Relaxed structures: BaZr0.25Sn0.75O3/SrZrO3 on SrZrO3(001)

Each layer is strained to the substrate's lattice, and an alloy is one ordered cell. In a superlattice, the layers' middles were held while the interfaces relaxed.

Bulk BaZr0.25Sn0.75O3, strained in its (001) plane, started from a⁻a⁻c⁻ tilts (BaZr0.25Sn0.75O3), relaxed in r2SCAN:
{"group": "P-1", "cell": {"a": 5.812, "b": 5.812, "c": 8.346, "alpha": 90.0, "beta": 90.0, "gamma": 90.0}, "sites": [["Ba", "2i", 0, 0.5, 0.2526], ["Ba", "2i", 0.4999, 0, 0.7475], ["O", "2i", 0, 0.9999, 0.2526], ["O", "2i", 0.2501, 0.7498, 0.5], ["O", "2i", 0.2502, 0.2501, 0.5], ["O", "2i", 0.2518, 0.2519, 0], ["O", "2i", 0.2519, 0.7481, 0], ["O", "2i", 0.4999, 0.5001, 0.2516], ["Sn", "1b", 0, 0, 0.5], ["Sn", "1e", 0.5, 0.5, 0], ["Sn", "1h", 0.5, 0.5, 0.5], ["Zr", "1a", 0, 0, 0]]}

A superlattice of the two layers (11 Ba, 72 O, 8 Sn, 13 Sr and 16 Zr atoms), relaxed in r2SCAN:
120
Lattice="5.812 0 0 0 5.812 0 0.0002 0 49.6396" pbc="T T T"
O 4.137 1.24 0.134
O 4.582 4.146 0.133
O 0.112 0.009 2.112
O 2.794 2.916 2.113
Ba 5.806 2.894 2.146
Ba 2.911 5.8 2.146
O 4.381 1.474 4.136
O 4.335 4.378 4.137
O 1.485 1.419 4.239
Sn 2.897 2.902 4.184
O 1.422 4.324 4.239
Sn 0.008 5.808 4.177
O 5.78 -0.001 6.243
Ba 5.81 2.903 6.248
Ba 2.908 5.809 6.248
O 2.941 2.905 6.252
Zr 0 0 8.346
O 1.464 1.464 8.343
O 4.348 1.464 8.35
Sn 2.906 2.906 8.346
O 1.464 4.348 8.343
O 4.348 4.348 8.349
O 2.901 2.907 10.446
O 0.004 0 10.454
Ba 2.906 0 10.454
Ba 0 2.906 10.454
Sn 0 0 12.519
O 1.452 1.455 12.522
O 4.357 1.452 12.516
Sn 2.906 2.906 12.519
O 1.455 4.36 12.523
O 4.36 4.357 12.516
Ba 2.906 0 14.584
O 5.808 0 14.584
Ba 0 2.906 14.584
O 2.911 2.905 14.593
Zr 0.006 0 16.693
O 1.449 1.477 16.671
O 4.337 1.458 16.724
Sn 2.899 2.908 16.69
O 4.356 4.339 16.714
O 1.471 4.36 16.657
Ba 2.906 0.005 18.8
O 2.819 2.922 18.79
Ba 5.806 2.911 18.788
O 0.07 5.794 18.8
O 4.397 1.492 20.741
O 4.303 4.414 20.803
Sn 5.804 0.005 20.868
Sn 2.916 2.907 20.859
O 1.512 1.394 20.959
O 1.444 4.35 20.986
Sr 2.932 0.045 22.832
O 5.582 0.017 22.908
O 3.064 2.816 22.904
Ba 0.01 2.925 22.887
O 1.743 4.631 24.731
O 1.228 1.685 24.887
Zr 2.896 2.891 25.006
Zr 0.037 5.786 25.007
O 4.159 1.235 25.222
O 4.597 4.129 25.243
Sr 2.934 5.658 27.015
O 0.39 0.043 27.058
Sr 5.799 2.735 27.053
O 2.525 3.038 27.054
O 4.147 1.233 28.781
O 4.584 4.131 28.82
Zr 2.917 2.909 29.113
Zr 5.807 5.805 29.114
O 1.245 1.661 29.399
O 1.664 4.564 29.435
Sr 2.871 0.168 31.16
O 3.337 2.791 31.164
Sr 0.038 3.071 31.155
O 5.381 5.714 31.165
O 1.249 1.658 32.894
O 1.657 4.564 32.894
Zr 0 0 33.216
Zr 2.906 2.906 33.216
O 4.155 1.248 33.539
O 4.563 4.154 33.539
O 0.433 0.105 35.269
Sr 5.776 2.737 35.269
O 2.473 3.011 35.269
Sr 2.942 5.643 35.269
O 4.155 1.248 37
O 4.563 4.154 37
Zr 0 0 37.322
Zr 2.906 2.906 37.322
O 1.249 1.658 37.645
O 1.657 4.564 37.645
Sr 2.87 0.169 39.375
O 3.339 2.801 39.375
Sr 0.036 3.075 39.375
O 5.379 5.707 39.375
O 1.25 1.66 41.101
O 1.657 4.566 41.102
Zr 5.811 0.002 41.422
Zr 2.907 2.908 41.422
O 4.155 1.251 41.747
O 4.564 4.157 41.747
O 0.432 0.111 43.471
Sr 5.777 2.74 43.479
O 2.475 3.017 43.472
Sr 2.941 5.646 43.479
O 4.142 1.241 45.227
O 4.577 4.147 45.227
Zr 0.011 0.004 45.518
Zr 2.896 2.91 45.519
O 1.225 1.689 45.826
O 1.682 4.595 45.826
Sr 2.894 0.162 47.597
O 3.272 2.823 47.574
Sr 0.012 3.068 47.597
O 5.447 5.73 47.573
O 1.261 1.655 49.412
O 1.646 4.561 49.412
Zr 5.789 0.028 49.619
Zr 2.929 2.934 49.621
